Relaxed structures from a DFT study of interstitial H near the interface of SiO2 on the polar faces of 4H-SiC

They can include metastable forms and reference structures, such as a clean host or a free molecule. Learned potentials proposed many of the starting structures, and made any amorphous part.

A periodic cell (C182H17O126Si240, charge -1), relaxed in HSE06:
565
Lattice="10.6704 11.089 0 -11.524 11.089 0 -0.8096 0.6209 25.9901" pbc="T T T"
C 4.056 4.634 0.509
C 3.631 15.723 0.514
C 3.165 7.624 0.638
C 2.738 18.714 0.637
C 0.967 5.3 0.737
C -4.944 6.864 0.715
C 6.152 6.863 0.712
C -2.825 9.031 0.716
C 8.27 9.033 0.713
C -3.562 12.136 0.743
C 7.535 12.137 0.747
C -6.59 12.722 0.656
C 4.508 12.723 0.661
C 0.541 16.389 0.733
C 1.884 2.382 0.774
C -1.085 3.053 0.806
C -1.914 6.068 0.818
C 0.181 8.289 0.818
C -5.794 9.817 0.791
C 5.304 9.818 0.794
C -8.782 10.562 0.771
C 2.317 10.561 0.774
C -0.674 11.202 0.78
C 10.421 11.205 0.78
C 1.46 13.47 0.773
C -1.511 14.141 0.801
C -4.494 14.98 0.788
C 6.604 14.98 0.794
C -2.342 17.157 0.813
C -0.248 19.381 0.815
Si 2.749 5.851 1.183
Si -7.899 13.987 1.243
Si 3.2 13.987 1.246
Si 2.323 16.941 1.182
Si -6.224 8.087 1.344
Si 4.873 8.087 1.343
Si -4.066 10.327 1.283
Si 7.032 10.329 1.286
Si -5.792 16.218 1.301
Si 5.307 16.219 1.307
Si 0.605 3.58 1.402
Si -2.362 4.321 1.407
Si -3.246 7.322 1.362
Si 1.893 8.819 1.357
Si -1.117 9.5 1.391
Si -7.065 11.044 1.371
Si 4.034 11.044 1.376
Si -10.068 11.752 1.394
Si 1.032 11.751 1.394
Si -4.929 13.265 1.361
Si 6.169 13.266 1.368
Si 0.179 14.669 1.397
Si -2.789 15.41 1.399
Si -0.655 17.675 1.445
Si -3.673 18.411 1.357
Si 1.465 19.909 1.354
Si -1.546 20.591 1.389
Si -0.228 6.584 1.451
Si -1.893 12.455 1.51
Si 9.204 12.456 1.515
C 2.747 5.843 3.133
C 2.322 16.933 3.131
C -3.224 7.319 3.242
C -6.222 8.073 3.225
C 4.875 8.074 3.223
C 1.903 8.805 3.241
C -4.066 10.313 3.198
C 7.032 10.316 3.202
C -7.065 11.037 3.246
C -4.933 13.241 3.243
C 6.166 13.242 3.25
C -7.906 13.989 3.167
C 3.193 13.988 3.17
C -5.8 16.202 3.199
C 5.299 16.201 3.204
C -3.651 18.409 3.237
C 1.476 19.896 3.237
C 0.616 3.61 3.276
C -2.364 4.358 3.276
C -0.224 6.572 3.301
C -1.1 9.521 3.268
C 4.034 11.038 3.251
C -10.059 11.759 3.27
C 1.04 11.758 3.269
C -1.924 12.478 3.34
C 9.173 12.48 3.346
C 0.191 14.698 3.271
C -2.791 15.447 3.268
C -0.651 17.662 3.294
C -1.528 20.613 3.267
Si 2.337 4.126 3.832
Si 4.445 6.342 3.829
Si -4.507 8.572 3.843
Si 6.589 8.574 3.841
Si -6.218 14.478 3.847
Si 1.913 15.216 3.828
Si 4.02 17.43 3.832
Si 0.207 1.898 3.934
Si -0.655 4.845 3.907
Si -3.662 5.596 3.866
Si 1.494 7.072 3.862
Si -1.519 7.804 3.898
Si -7.494 9.309 3.87
Si 3.604 9.309 3.874
Si 0.617 10.027 3.888
Si -2.374 10.751 3.905
Si 8.724 10.754 3.911
Si -5.357 11.519 3.866
Si 5.742 11.521 3.874
Si -8.341 12.269 3.862
Si 2.757 12.269 3.864
Si -0.218 12.985 3.927
Si -3.229 13.723 3.895
Si 7.87 13.724 3.906
Si 4.881 14.478 3.854
Si -1.081 15.934 3.896
Si -4.09 16.685 3.857
Si 1.068 18.163 3.855
Si -1.946 18.895 3.892
Si 0.189 21.116 3.886
C 2.337 4.126 5.741
C 4.45 6.346 5.727
C -4.508 8.565 5.74
C 6.587 8.569 5.735
C -6.214 14.472 5.742
C 4.884 14.472 5.75
C 1.915 15.216 5.734
C -4.086 16.687 5.744
C 4.026 17.432 5.732
C 1.065 18.165 5.746
C 0.198 1.9 5.803
C -0.658 4.85 5.782
C -3.657 5.597 5.755
C 1.488 7.074 5.754
C -1.515 7.809 5.776
C -7.493 9.306 5.759
C 3.604 9.307 5.764
C 0.62 10.031 5.776
C -2.375 10.755 5.781
C 8.722 10.761 5.788
C -5.358 11.508 5.753
C 5.741 11.511 5.762
C -8.342 12.264 5.757
C 2.755 12.263 5.761
C -0.228 12.987 5.796
C -3.23 13.722 5.77
C 7.868 13.725 5.783
C -1.083 15.94 5.77
C -1.943 18.898 5.769
C 0.192 21.119 5.773
Si 0.633 3.628 6.4
Si -2.372 4.363 6.391
Si 2.76 5.845 6.387
Si -0.222 6.579 6.384
Si -3.232 7.327 6.374
Si -6.216 8.069 6.371
Si 4.882 8.069 6.372
Si 1.905 8.799 6.395
Si -1.087 9.533 6.401
Si -4.086 10.28 6.395
Si 7.013 10.28 6.401
Si -7.065 11.028 6.393
Si 4.035 11.029 6.396
Si -10.043 11.758 6.404
Si 1.054 11.759 6.406
Si -1.947 12.485 6.386
Si 9.152 12.492 6.405
Si -4.942 13.228 6.377
Si 6.158 13.233 6.393
Si -7.914 13.983 6.388
Si 3.185 13.982 6.39
Si 0.212 14.719 6.381
Si -2.799 15.452 6.372
Si -5.798 16.202 6.36
Si 5.303 16.199 6.373
Si 2.333 16.935 6.382
Si -0.645 17.67 6.37
Si -3.662 18.419 6.362
Si 1.478 19.89 6.391
Si -1.515 20.623 6.401
C -3.232 7.332 8.248
C -2.795 15.449 8.244
C -5.8 16.204 8.238
C -0.641 17.674 8.24
C -3.665 18.425 8.232
C 0.635 3.628 8.277
C -2.37 4.362 8.264
C 2.758 5.845 8.276
C -0.221 6.582 8.258
C -6.215 8.069 8.258
C 4.885 8.067 8.262
C -9.192 8.802 8.276
C 1.904 8.799 8.281
C -1.084 9.539 8.279
C -4.087 10.286 8.278
C 7.012 10.283 8.285
C -7.067 11.025 8.284
C 4.034 11.026 8.288
C -10.044 11.759 8.28
C 1.052 11.762 8.29
C -1.948 12.482 8.252
C 9.151 12.492 8.276
C -4.945 13.219 8.253
C 6.155 13.226 8.273
C -7.911 13.977 8.278
C 3.185 13.974 8.282
C 0.217 14.719 8.253
C 5.302 16.199 8.255
C 2.328 16.935 8.272
C -1.514 20.627 8.277
Si -1.485 14.197 8.844
Si -4.535 14.95 8.831
Si -2.363 17.208 8.82
Si -1.075 3.124 8.899
Si 1.052 5.352 8.917
Si -1.938 6.103 8.861
Si -4.938 6.838 8.885
Si -7.913 7.571 8.912
Si 3.188 7.568 8.916
Si 0.195 8.299 8.909
Si -2.801 9.056 8.894
Si -5.793 9.789 8.917
Si 5.308 9.787 8.922
Si -8.772 10.53 8.925
Si 2.331 10.525 8.917
Si -11.754 11.268 8.909
Si -0.664 11.269 8.906
Si -3.652 12.012 8.91
Si 7.445 12.009 8.924
Si -6.644 12.743 8.938
Si 4.459 12.746 8.949
Si -9.613 13.483 8.924
Si 1.483 13.492 8.923
Si 6.579 14.953 8.873
Si -7.493 15.698 8.916
Si 3.6 15.699 8.91
Si 0.623 16.438 8.906
Si -5.362 17.924 8.886
Si -0.23 19.393 8.899
Si -3.227 20.139 8.902
C -1.943 6.11 10.719
C -1.472 14.184 10.7
C -4.542 14.941 10.676
C 6.569 14.946 10.734
C -2.364 17.211 10.663
C -1.071 3.121 10.775
C 1.056 5.35 10.808
C -4.941 6.841 10.768
C -7.911 7.572 10.811
C 3.194 7.572 10.814
C 0.19 8.292 10.796
C -2.802 9.067 10.773
C -5.792 9.791 10.814
C 5.306 9.785 10.82
C -8.779 10.534 10.81
C 2.327 10.527 10.801
C -11.754 11.268 10.781
C -0.667 11.278 10.793
C -3.646 12.021 10.813
C 7.448 12.009 10.816
C -9.606 13.486 10.806
C 1.481 13.5 10.824
C -7.486 15.699 10.816
C 3.593 15.699 10.802
C 0.618 16.432 10.808
C -5.36 17.922 10.778
C -0.233 19.382 10.782
C -3.228 20.135 10.79
C -6.642 12.741 10.859
C 4.458 12.744 10.875
Si -2.793 15.446 11.083
Si -2.383 4.374 11.279
Si -1.499 1.399 11.448
Si 0.636 3.613 11.442
Si -5.354 5.102 11.364
Si 2.765 5.848 11.448
Si -0.254 6.551 11.423
Si -3.224 7.331 11.359
Si -9.204 8.808 11.418
Si 1.896 8.8 11.417
Si -1.085 9.546 11.389
Si -4.082 10.292 11.425
Si 7.019 10.281 11.434
Si 1.045 11.767 11.404
Si -1.938 12.518 11.446
Si -4.921 13.258 11.442
Si 0.175 14.712 11.449
Si -5.755 16.184 11.382
Si 2.326 16.937 11.441
Si -0.688 17.653 11.389
Si -3.643 18.391 11.381
Si -1.505 20.634 11.39
Si -6.205 8.069 11.453
Si 4.9 8.063 11.46
Si -7.084 11.002 11.479
Si 4.023 11 11.48
Si -10.067 11.779 11.463
Si 6.192 13.249 11.477
Si -7.926 13.986 11.495
Si 3.174 13.994 11.496
C -2.784 15.426 12.804
C -2.416 4.398 13.064
C -5.349 5.105 13.213
C -3.222 7.344 13.218
C 0.655 3.641 13.299
C 2.798 5.872 13.347
C -0.279 6.521 13.326
C -9.228 8.802 13.285
C 1.88 8.8 13.287
C -1.084 9.559 13.255
C -4.086 10.306 13.31
C 7.013 10.267 13.316
C -10.094 11.809 13.313
C 1.049 11.768 13.258
C 9.149 12.461 13.327
C -5.704 16.172 13.258
C 2.33 16.954 13.342
C -0.718 17.615 13.286
C -3.625 18.355 13.272
C -1.5 20.627 13.254
C -6.195 8.068 13.388
C 4.919 8.056 13.399
C -7.085 10.989 13.393
C 4.018 10.978 13.4
C -1.941 12.543 13.419
C -4.9 13.274 13.369
C 6.21 13.258 13.408
C 0.135 14.713 13.399
C -7.925 14.007 13.451
C 3.159 14.015 13.454
Si -3.622 5.598 13.782
Si -1.513 7.807 13.826
Si -1.331 15.881 13.832
Si -3.886 16.525 13.778
Si -1.927 18.9 13.833
Si -0.779 4.702 13.906
Si -6.583 6.312 13.896
Si 4.558 6.301 13.911
Si 1.426 7.074 13.893
Si 6.663 8.525 13.949
Si -4.453 8.564 13.93
Si 0.616 10.045 13.873
Si -10.48 10.081 13.882
Si -2.373 10.778 13.915
Si 8.737 10.754 13.887
Si -3.169 13.971 13.861
Si -6.174 14.503 13.946
Si 4.937 14.513 13.94
Si 0.979 18.172 13.884
Si -2.64 2.764 13.951
Si 2.268 4.194 13.995
Si -7.555 9.227 14.023
Si 3.556 9.214 14.028
Si -5.368 11.532 13.951
Si 5.745 11.513 13.963
Si -8.401 12.236 13.954
Si 2.736 12.239 13.953
Si -0.204 12.962 13.983
Si 1.817 15.287 14.027
Si 0.025 2.071 14.209
C -2.804 15.494 15.119
C -1.331 3.407 15.17
H -3.545 5.555 15.264
H 1.287 7.158 15.341
H 0.824 18.227 15.333
O -6.34 6.165 15.523
O 4.798 6.159 15.541
O -1.59 7.933 15.455
O -10.383 10.153 15.537
O 0.669 10.212 15.518
O -2.367 10.513 15.545
O 8.74 10.505 15.527
O -1.99 19.02 15.464
O 2.002 4.481 15.621
O -4.126 8.582 15.561
O 6.991 8.558 15.579
O -7.763 8.931 15.646
O 3.329 8.932 15.647
O -5.449 11.538 15.57
O 5.631 11.501 15.581
O -8.515 12.072 15.593
O 2.522 12.12 15.583
O -0.005 12.742 15.645
O -6.001 14.716 15.577
O 5.122 14.74 15.565
O 1.563 15.56 15.645
O 0.483 1.576 15.774
Si -2.629 9.002 16.101
Si -3.034 20.092 16.103
H -1.249 3.427 16.246
Si -9.927 11.565 16.227
Si 1.101 11.63 16.205
H -2.821 15.535 16.204
Si -6.34 15.996 16.503
Si 4.774 16.021 16.486
Si 2.397 5.118 17.062
O 2.443 6.735 17.083
Si -8.007 8.225 17.099
Si 3.071 8.232 17.101
Si -5.301 11.832 17.133
Si 5.792 11.822 17.138
H -1.129 12.84 17.082
Si 1.991 16.207 17.073
O 2.031 17.819 17.068
H -0.639 1.623 17.166
O 7.027 12.835 17.325
O -4.071 12.858 17.322
O -7.647 15.648 17.385
O 3.471 15.642 17.371
O -4.831 5.3 17.639
O -5.259 16.354 17.645
O -2.355 8.939 17.668
O -6.629 12.54 17.746
O 4.459 12.543 17.73
O -2.778 20.032 17.674
O -6.549 8.175 17.783
O 4.521 8.177 17.801
O -5.024 10.399 17.849
O -9.791 11.432 17.834
O 1.225 11.487 17.806
O 6.055 10.394 17.869
O -1.504 12.633 17.947
O -1.083 1.466 18.014
O -8.998 9.032 18.094
O 2.073 9.085 18.052
O 1.507 4.572 18.301
O 1.102 15.671 18.315
Si -2.916 13.243 18.379
Si 8.185 13.216 18.383
O -2.363 3.751 18.491
O -2.808 14.865 18.501
Si -5.509 9.06 18.625
Si 5.57 9.056 18.639
O -2.139 6.467 18.683
O -2.576 17.565 18.703
Si -2.699 7.971 18.909
Si 1.483 10.315 18.922
Si -3.137 19.074 18.917
O -4.308 8.061 19.034
Si -9.59 10.268 18.954
O -4.747 19.149 19.033
Si -6.973 13.294 19.139
Si 4.135 13.302 19.125
Si -5.216 5.036 19.226
Si -5.652 16.113 19.237
O -8.53 13.69 19.273
O 2.575 13.691 19.279
Si -2.394 5.054 19.448
O -6.042 14.561 19.414
O 5.062 14.571 19.392
Si -2.833 16.158 19.475
Si 1.885 3.707 19.629
Si 1.471 14.8 19.641
H -6.264 5.925 19.72
O 0.079 10.022 19.655
H -6.701 17.01 19.713
O -0.341 21.082 19.662
O -3.348 12.554 19.779
O 7.716 12.558 19.791
O -6.208 9.55 19.982
O 4.869 9.542 19.999
O -3.866 5.215 20.102
O 2.522 10.656 20.139
O -4.308 16.31 20.121
O 0.536 3.001 20.176
O -2.03 8.577 20.235
O -8.572 10.604 20.192
O 0.113 14.101 20.178
O -2.479 19.68 20.247
O -6.576 12.239 20.288
O 4.546 12.247 20.269
O -1.308 4.842 20.622
O -1.744 15.931 20.64
Si -7.022 10.744 20.672
Si 4.067 10.764 20.658
Si -1.003 9.678 20.801
Si -1.434 20.771 20.806
O 2.43 4.661 20.855
O 2.015 15.749 20.87
Si -0.511 3.591 21.273
O -1.857 10.96 21.297
O 9.246 10.972 21.295
Si -2.842 12.248 21.274
Si 8.246 12.251 21.274
Si -0.932 14.683 21.28
O -1.545 2.452 21.729
O -1.959 13.534 21.73
O 1.057 6.695 21.762
O 0.632 17.786 21.764
O -0.243 9.006 22.066
O -0.682 20.095 22.075
Si 1.656 5.24 22.161
O -6.549 10.664 22.221
O 4.519 10.691 22.215
O -4.162 12.031 22.21
O 6.932 12.023 22.218
Si 1.234 16.334 22.17
O 0.415 4.213 22.471
O -0.007 15.304 22.478
Si 0.197 7.63 22.762
Si -0.232 18.72 22.763
Si -5.46 11.529 23.066
Si 5.626 11.531 23.064
O -1.121 6.787 23.225
O -1.546 17.87 23.222
O 2.537 5.484 23.499
O 2.111 16.581 23.508
O -6.303 12.654 23.834
O 4.8 12.661 23.843
O 1.148 7.918 24.047
O 0.72 19.009 24.048
O -2.268 4.464 24.133
O -2.692 15.548 24.127
O -7.396 14.789 24.244
O 3.696 14.79 24.246
O -1.342 2.037 24.342
O -6.024 5.999 24.327
O -7.166 8.189 24.289
O 3.931 8.188 24.287
O -4.426 8.254 24.306
O -4.92 10.664 24.307
O 6.159 10.652 24.299
O -1.771 13.119 24.34
O -6.453 17.087 24.323
O -4.851 19.339 24.306
O -8.723 10.118 24.351
O 2.376 10.117 24.353
O -2.38 10.374 24.363
O -11.101 11.255 24.354
O 0.001 11.256 24.354
O -8.896 12.673 24.383
O 2.205 12.672 24.387
O -2.818 21.473 24.36
Si -1.505 5.878 24.495
Si -1.931 16.962 24.492
Si -7.847 16.262 24.611
Si 3.252 16.264 24.618
Si -5.784 7.519 24.84
Si 5.313 7.518 24.837
Si -8.662 8.565 24.779
Si 2.436 8.564 24.779
Si -7.441 13.291 24.761
Si 3.658 13.293 24.766
Si -3.781 9.677 24.854
Si 7.309 9.68 24.85
Si -9.601 11.327 24.921
Si 1.5 11.326 24.924
Si -1.464 11.629 24.91
Si 9.628 11.634 24.909
Si -2.301 3.125 25.075
Si -2.728 14.21 25.07
O -0.1 5.667 25.316
O -0.524 16.754 25.313
O -2.542 6.767 25.376
O -4.08 13.236 25.358
O 7.02 13.235 25.363
O -2.968 17.852 25.371
H 0.989 3.013 25.67
H -0.648 8.864 25.714
H -6.633 10.447 25.689
H 4.465 10.451 25.692
H 0.568 14.099 25.669
H -5.274 15.587 25.684
H 5.826 15.588 25.69
H -1.078 19.958 25.711
